Relaxed surfaces of SeCu2 (Fm-3m)

Miller indices refer to the conventional cell with roughly a = 5.8 Å. A slab's termination, or an adsorbate's site, needn't be the most stable one. Unless it was free, the lattice is the bulk crystal's, which may come from another functional.

A (331) slab (40 Cu and 20 Se atoms), relaxed in r2SCAN with the first 22 atoms held:
60
Lattice="4.0838 0 0 0 17.8008 0 0 0 27.3895" pbc="T T F"
Se 0 0.937 11.376
Se 2.042 9.837 11.376
Cu 0 8.432 11.707
Cu 2.042 17.332 11.707
Cu 0 5.621 12.37
Cu 2.042 14.522 12.37
Se 2.042 4.216 12.701
Se 0 13.116 12.701
Cu 0 2.811 13.032
Cu 2.042 11.711 13.032
Cu 0 0 13.695
Cu 2.042 8.9 13.695
Se 0 7.495 14.026
Se 2.042 16.395 14.026
Cu 2.042 6.09 14.357
Cu 0 14.99 14.357
Cu 2.042 3.279 15.02
Cu 0 12.179 15.02
Se 0 1.874 15.351
Se 2.042 10.774 15.351
Cu 2.042 0.468 15.682
Cu 0 9.369 15.682
Se 2.042 8.518 7.056
Se 0 17.649 7.068
Cu 2.042 1.366 7.567
Se 2.042 3.646 8.074
Cu 0 8.358 8.169
Se 0 11.966 8.234
Cu 2.042 16.938 8.383
Cu 2.042 10.358 8.529
Cu 0 1.07 9.034
Cu 2.042 7.185 9.036
Cu 2.042 13.013 8.969
Cu 0 3.67 9.248
Cu 0 16.439 9.848
Cu 0 10.253 10.005
Se 2.042 15.193 10.026
Cu 2.042 2.22 10.118
Se 0 6.449 10.109
Cu 2.042 4.826 10.308
Cu 0 12.803 10.413
Cu 2.042 14.649 15.979
Cu 2.042 7.544 16.513
Se 2.042 5.091 16.599
Se 0 13.746 16.799
Cu 0 16.077 16.925
Cu 0 0.652 17.47
Cu 0 3.199 17.512
Cu 2.042 9.691 17.558
Cu 0 5.859 17.824
Cu 0 8.328 17.906
Se 2.042 17.163 17.993
Cu 0 10.786 18.52
Cu 2.042 1.655 18.729
Cu 2.042 4.136 18.78
Cu 2.042 7.469 19.006
Se 2.042 10.969 19.519
Se 0 2.539 19.844
Cu 0 4.807 20.073
Se 0 7.064 20.175

A (331) slab (20 Cu and 10 Se atoms), relaxed in r2SCAN with the first 12 atoms held:
30
Lattice="4.0838 0 0 2.0419 8.9004 0 0 0 26.727" pbc="T T F"
Cu 2.042 2.342 11.045
Se 4.084 0.937 11.376
Cu 4.084 8.432 11.707
Cu 4.084 5.621 12.37
Se 2.042 4.216 12.701
Cu 4.084 2.811 13.032
Cu 0 0 13.695
Se 4.084 7.495 14.026
Cu 2.042 6.09 14.357
Cu 2.042 3.279 15.02
Se 4.084 1.874 15.351
Cu 2.042 0.468 15.682
Se 2.042 8.497 7.014
Se 2.042 3.964 8.083
Cu 4.084 8.129 8.159
Cu 2.042 1.693 8.463
Cu 2.042 6.784 8.818
Cu 4.084 0.54 9.103
Cu 4.084 3.153 9.099
Se 4.084 6.558 10.175
Cu 2.042 4.732 10.306
Cu 4.084 6.979 16.421
Se 2.042 5.153 16.552
Cu 4.084 2.271 17.624
Cu 2.042 8.558 17.628
Cu 4.084 4.927 17.909
Cu 2.042 1.118 18.264
Cu 2.042 3.582 18.568
Se 4.084 7.747 18.644
Se 4.084 3.214 19.713

A (110) slab (32 Cu and 16 Se atoms), relaxed in r2SCAN with the first 18 atoms held:
48
Lattice="4.0838 0 0 0 11.5507 0 0 0 30.4751" pbc="T T F"
Cu 0 1.444 13.196
Se 2.042 2.888 13.196
Cu 0 4.331 13.196
Cu 0 7.219 13.196
Se 2.042 8.663 13.196
Cu 0 10.107 13.196
Se 0 0 15.238
Cu 2.042 1.444 15.238
Cu 2.042 4.331 15.238
Se 0 5.775 15.238
Cu 2.042 7.219 15.238
Cu 2.042 10.107 15.238
Cu 0 1.444 17.279
Se 2.042 2.888 17.279
Cu 0 4.331 17.279
Cu 0 7.219 17.279
Se 2.042 8.663 17.279
Cu 0 10.107 17.279
Se 0 0 6.935
Cu 2.042 1.206 7.728
Cu 2.042 10.345 7.728
Se 2.042 3.332 8.698
Se 2.042 8.219 8.698
Cu 0 1.264 9.102
Cu 0 10.286 9.102
Cu 0 3.616 9.872
Cu 0 7.935 9.872
Cu 2.042 1.764 10.595
Cu 2.042 9.786 10.595
Se 0 5.775 11.142
Se 0 0 11.185
Cu 2.042 4.316 11.241
Cu 2.042 7.235 11.241
Cu 2.042 1.46 19.234
Cu 2.042 10.091 19.234
Se 0 0 19.333
Se 0 5.775 19.29
Cu 2.042 4.011 19.88
Cu 2.042 7.54 19.88
Cu 0 2.16 20.603
Cu 0 9.391 20.603
Cu 0 4.511 21.373
Cu 0 7.04 21.373
Se 2.042 2.444 21.777
Se 2.042 9.107 21.777
Cu 2.042 4.57 22.747
Cu 2.042 6.981 22.747
Se 0 5.775 23.541

A (210) slab (40 Cu and 20 Se atoms), relaxed in r2SCAN with the first 20 atoms held:
60
Lattice="5.7753 0 0 0 12.914 0 0 0 27.054" pbc="T T F"
Se 0 1.291 11.59
Se 2.888 7.748 11.59
Cu 1.444 5.811 12.236
Cu 4.331 5.811 12.236
Cu 1.444 12.268 12.236
Cu 4.331 12.268 12.236
Se 2.888 3.874 12.881
Se 0 10.331 12.881
Cu 1.444 1.937 13.527
Cu 4.331 1.937 13.527
Cu 1.444 8.394 13.527
Cu 4.331 8.394 13.527
Se 2.888 0 14.173
Se 0 6.457 14.173
Cu 1.444 4.52 14.818
Cu 4.331 4.52 14.818
Cu 1.444 10.977 14.818
Cu 4.331 10.977 14.818
Se 0 2.583 15.464
Se 2.888 9.04 15.464
Se 2.876 6.442 7.107
Se 0.011 12.899 7.107
Cu 4.198 1.461 7.85
Cu 4.465 7.918 7.85
Cu 4.379 5.435 8.54
Cu 4.284 11.892 8.54
Se 2.38 2.637 8.609
Se 0.507 9.094 8.609
Cu 1.911 5.043 8.803
Cu 0.977 11.5 8.803
Cu 0.512 1.096 9.216
Cu 2.375 7.553 9.216
Cu 4.346 3.19 9.827
Cu 4.317 9.647 9.827
Cu 3.829 0.769 10.203
Cu 4.834 7.226 10.203
Se 0.06 4.977 10.306
Se 2.828 11.434 10.306
Cu 2.14 2.516 11.01
Cu 0.748 8.973 11.01
Cu 3.635 1.358 16.044
Cu 5.028 7.815 16.044
Se 2.948 5.354 16.748
Se 5.715 11.811 16.748
Cu 1.946 3.105 16.851
Cu 0.941 9.562 16.851
Cu 1.429 0.684 17.227
Cu 1.458 7.141 17.227
Cu 5.263 2.779 17.838
Cu 3.4 9.236 17.838
Cu 4.798 5.288 18.251
Cu 3.865 11.745 18.251
Se 3.395 1.237 18.445
Se 5.268 7.694 18.445
Cu 1.492 4.896 18.514
Cu 1.396 11.353 18.514
Cu 1.577 2.413 19.204
Cu 1.311 8.87 19.204
Se 5.764 3.889 19.947
Se 2.899 10.347 19.947

A (211) slab (20 Cu and 10 Se atoms), relaxed in r2SCAN with the first 12 atoms held:
30
Lattice="4.0838 0 0 0 10.0032 0 0 0 24.75" pbc="T T F"
Cu 0 0.834 10.607
Se 0 3.334 10.607
Cu 0 5.835 10.607
Se 2.042 0 11.786
Cu 2.042 2.501 11.786
Cu 2.042 7.502 11.786
Cu 0 4.168 12.964
Se 0 6.669 12.964
Cu 0 9.17 12.964
Cu 2.042 0.834 14.143
Se 2.042 3.334 14.143
Cu 2.042 5.835 14.143
Se 2.042 3.438 6.394
Cu 2.042 1.344 7.405
Cu 0 3.22 7.702
Se 0 0.024 7.892
Cu 2.042 4.915 8.104
Cu 0 8.076 9.191
Cu 2.042 2.778 9.34
Se 2.042 6.778 9.425
Cu 2.042 9.883 9.357
Se 0 9.893 15.325
Cu 0 3.891 15.41
Cu 0 6.789 15.393
Cu 2.042 8.596 15.559
Cu 0 1.754 16.646
Se 2.042 6.645 16.858
Cu 2.042 3.449 17.048
Cu 0 5.325 17.345
Se 0 3.231 18.356
